Relaxed point defects in Nd2Be2O5 (C2/c)

Each is one defect in a periodic cell, named by the atoms that it adds and removes. Nearby atoms may have rearranged, and its site needn't be the most stable one. Unless it was free, the lattice is the bulk crystal's, which may come from another functional.

One interstitial H atom (Be16HNd16O40, charge -1), loosely relaxed in r2SCAN:
73
Lattice="-0.1393 7.2337 -7.2916 0.1393 7.2337 7.2916 7.3489 0 -7.3461" pbc="T T T"
Nd 5.293 6.938 -12.412
Be 7.081 8.779 -11.229
O 5.439 8.911 -10.92
O 4.327 6.126 -10.318
O 7.29 5.336 -9.243
Nd 5.352 7.551 -8.745
O 6.565 2.432 -8.025
O 2.793 6.128 -7.978
O 6.551 9.745 -7.94
Be 7.154 5.702 -7.605
O 3.756 3.674 -7.528
Be 3.326 9.235 -7.496
Be 7.102 12.808 -7.509
O 1.678 8.914 -7.375
O 5.525 5.553 -7.318
O 5.418 12.547 -7.348
Be 3.852 5.266 -7.165
O 7.213 14.4 -7.174
O 3.444 10.783 -7.089
O 4.383 8.329 -6.731
Nd 5.607 3.395 -5.954
Nd 1.822 6.94 -5.885
Nd 5.584 10.504 -5.936
O 3.633 5.467 -5.56
O 7.373 1.92 -5.528
H 7.374 6.438 -5.528
O 7.371 8.934 -5.527
Nd 5.44 6.967 -5.064
Nd 1.648 10.63 -5.048
O 6.588 11.949 -4.371
O 2.846 8.425 -4.341
O 6.654 4.657 -4.243
Be 3.475 5.138 -3.961
O 3.816 3.547 -3.918
Be 7.126 8.838 -3.857
O 0.047 7.166 -3.833
O 5.471 9.178 -3.77
Be 3.405 12.501 -3.841
O 1.839 5.313 -3.656
Be 3.929 1.999 -3.507
Be 0.155 5.573 -3.497
O 3.5 10.909 -3.476
Be 3.83 9.289 -3.444
O 7.19 7.32 -3.307
O 0.707 2.514 -3.06
O 4.431 6.032 -3.061
O 0.692 9.666 -2.976
Nd 5.679 3.856 -2.313
Nd 1.91 7.427 -2.274
Nd 5.622 11.128 -2.268
O 3.699 1.912 -1.855
O 3.698 8.89 -1.858
O -0.031 12.566 -1.763
Nd 1.716 3.856 -1.409
Nd 5.489 7.426 -1.443
Nd 1.778 11.133 -1.443
O 2.963 6.036 -0.652
O 0.205 7.32 -0.405
Be 3.566 9.288 -0.271
Be 0.27 8.835 0.15
O 1.925 9.177 0.055
Be 0.176 1.546 0.227
Be 3.921 5.14 0.247
O 0.747 4.661 0.529
O 4.55 8.424 0.626
O 0.808 11.948 0.656
Nd 1.958 6.973 1.357
O 3.762 5.465 1.845
Nd 1.813 10.502 2.228
O 3.012 8.328 3.019
O 1.871 5.553 3.605
Be 0.242 5.701 3.891
Nd 2.042 7.557 5.026

One interstitial H atom (Be40HNd40O100, atomic moments summing to 0.6 μB), relaxed in r2SCAN:
181
Lattice="3.6048 -10.8505 -7.3189 3.8834 -10.8505 7.2644 -11.0931 -3.6168 7.3734" pbc="T T T"
Nd 1.694 -11.125 -5.083
O 2.915 -13.322 -4.329
Be -0.268 -12.904 -3.9
O 1.77 -9.012 -3.683
O 3.632 -10.838 -3.596
Be 3.909 -12.432 -3.458
Be 0.126 -8.815 -3.412
O 4.422 -15.543 -3.091
O 0.738 -12.023 -3.04
Nd 1.963 -14.216 -2.301
Nd 5.499 -17.742 -2.249
Nd -1.864 -10.593 -2.189
Nd 1.89 -6.959 -2.206
O -3.771 -12.687 -1.834
O 3.722 -12.698 -1.834
O -0.05 -9.146 -1.817
Nd -2.01 -14.218 -1.37
Nd 1.745 -10.61 -1.432
O 2.971 -15.565 -0.606
O -0.79 -12 -0.613
O -0.82 -4.755 -0.643
Be -0.21 -16.066 -0.213
Be 3.483 -12.475 -0.217
Be -3.971 -12.422 -0.219
Be -0.225 -8.83 -0.216
Be -0.226 -1.587 -0.218
O 1.834 -12.722 -0.051
O -3.715 -10.842 -0.07
O 0.029 -7.233 -0.063
O 5.556 -16.35 -0.045
O -1.861 -16.349 -0.028
O -1.883 -9.021 0.023
O 1.858 -5.422 -0.038
O -7.489 -14.459 0.065
O -5.604 -12.65 0.054
O 3.636 -10.896 0.099
Be -3.499 -16.508 0.228
O -0.102 -14.49 0.154
Be 0.21 -12.902 0.241
Be -3.546 -9.273 0.221
Be 0.221 -5.631 0.182
O 3.607 -18.154 0.283
Be 3.938 -16.522 0.253
O 4.547 -20.623 0.536
O 0.813 -16.957 0.6
O 4.505 -13.366 0.624
O 0.753 -9.745 0.645
O -2.952 -6.145 0.646
O 0.826 -2.455 0.601
O -2.979 -13.33 0.651
Nd -1.786 -18.369 1.433
Nd 5.751 -18.363 1.389
Nd -5.457 -14.732 1.417
Nd 1.991 -14.733 1.402
Nd -1.751 -11.127 1.408
Nd 1.971 -7.472 1.425
Nd -1.77 -3.922 1.441
Nd -5.532 -7.552 1.467
O 0.043 -19.797 1.82
O -3.679 -16.206 1.834
O -3.733 -9.076 1.849
O 0.04 -5.336 1.774
O 3.785 -16.195 1.853
O -7.453 -12.649 1.894
O 0.061 -12.589 1.869
Nd 1.832 -18.311 2.204
Nd -1.89 -14.733 2.233
Nd 1.85 -11.11 2.205
Nd -1.95 -7.538 2.231
Nd -5.673 -11.149 2.316
O 3.009 -20.553 2.989
O -0.705 -16.941 3.007
O 2.974 -13.297 3.007
O -4.43 -6.149 3.036
O -4.472 -13.325 3.062
O -8.241 -9.705 3.102
O -0.742 -9.747 3.054
O 0.185 -7.289 3.346
Be -0.137 -20.138 3.411
Be -3.879 -16.505 3.437
Be 3.577 -16.461 3.445
Be -0.134 -5.668 3.366
O 0.212 -21.754 3.455
Be -7.666 -12.877 3.512
Be -0.198 -12.852 3.462
Be -3.952 -9.258 3.466
O -3.536 -3.651 3.46
O -3.606 -18.103 3.578
O 1.913 -16.228 3.626
O -1.831 -12.608 3.634
O -1.794 -19.995 3.69
O 3.739 -18.053 3.743
O -5.535 -16.271 3.672
O 1.968 -9.114 3.686
O -5.577 -9.037 3.669
O -1.757 -5.503 3.655
O -5.493 -1.897 3.727
O 0.002 -14.434 3.751
Be 4.039 -12.439 3.826
O -3.741 -10.836 3.764
Be 0.324 -8.823 3.809
O -7.412 -7.226 3.762
Be -3.409 -5.221 3.842
Be -3.479 -19.695 3.891
Be 0.278 -16.034 3.883
Be -3.448 -12.434 3.915
Be -7.205 -8.821 3.949
O 0.814 -19.24 4.31
O -2.892 -15.611 4.291
O 4.577 -15.547 4.276
O -6.643 -11.973 4.325
O -2.929 -8.35 4.301
O -6.593 -4.749 4.322
O 0.786 -11.965 4.4
Nd -1.646 -17.868 5.036
Nd 2.089 -14.191 5.048
Nd -1.781 -10.417 5.036
Nd -5.42 -14.204 5.088
Nd -5.344 -6.968 5.093
O 3.856 -12.668 5.436
O -3.684 -19.854 5.518
O 0.093 -16.337 5.484
O -3.63 -12.723 5.518
O -7.394 -9.103 5.545
O 0.1 -8.926 5.466
O -3.601 -5.346 5.47
H 0.012 -12.08 5.634
Nd 1.922 -17.806 5.841
Nd -1.968 -21.444 5.93
Nd -1.877 -14.281 5.883
Nd 1.998 -10.429 5.855
Nd -9.303 -6.932 5.933
Nd -1.706 -6.894 5.87
Nd -5.622 -17.831 5.954
Nd -5.638 -10.607 5.964
O -0.57 -12.089 6.5
O -4.347 -22.806 6.691
O -0.721 -19.235 6.699
O -4.401 -15.636 6.698
O -8.146 -12.023 6.701
O -4.484 -8.454 6.701
O -8.081 -4.721 6.7
Be -3.888 -19.699 7.139
Be -0.096 -16.105 7.094
Be -3.832 -12.479 7.123
Be -7.596 -8.831 7.147
Be -0.126 -8.843 7.127
O -1.771 -9.164 7.247
O -1.764 -16.353 7.288
O -5.503 -12.754 7.322
O 2.009 -12.693 7.277
O 0.088 -14.508 7.367
O -3.705 -10.896 7.436
O -7.384 -7.244 7.39
O -3.722 -18.131 7.477
Be 0.392 -12.93 7.545
Be -3.424 -9.281 7.538
Be -3.357 -23.723 7.552
Be -3.406 -16.538 7.564
Be -7.165 -12.911 7.582
O -2.749 -13.329 7.925
O -2.891 -20.625 7.976
O -6.62 -9.757 8.009
Nd -5.394 -14.791 8.758
Nd -1.702 -11.096 8.807
O 0.126 -12.532 9.07
O -3.562 -16.233 9.161
O -7.336 -12.584 9.175
Nd -1.764 -14.758 9.517
Nd -5.505 -11.158 9.55
Nd -5.492 -18.372 9.58
Nd -9.263 -7.485 9.569
O -4.265 -13.401 10.3
O -8.114 -9.715 10.395
Be -3.733 -16.499 10.768
Be -7.479 -12.88 10.773
O -7.226 -14.48 10.924
O -5.4 -16.293 10.981
Be -3.262 -12.49 11.138
O -6.4 -12.059 11.606
Nd -5.259 -14.194 12.341
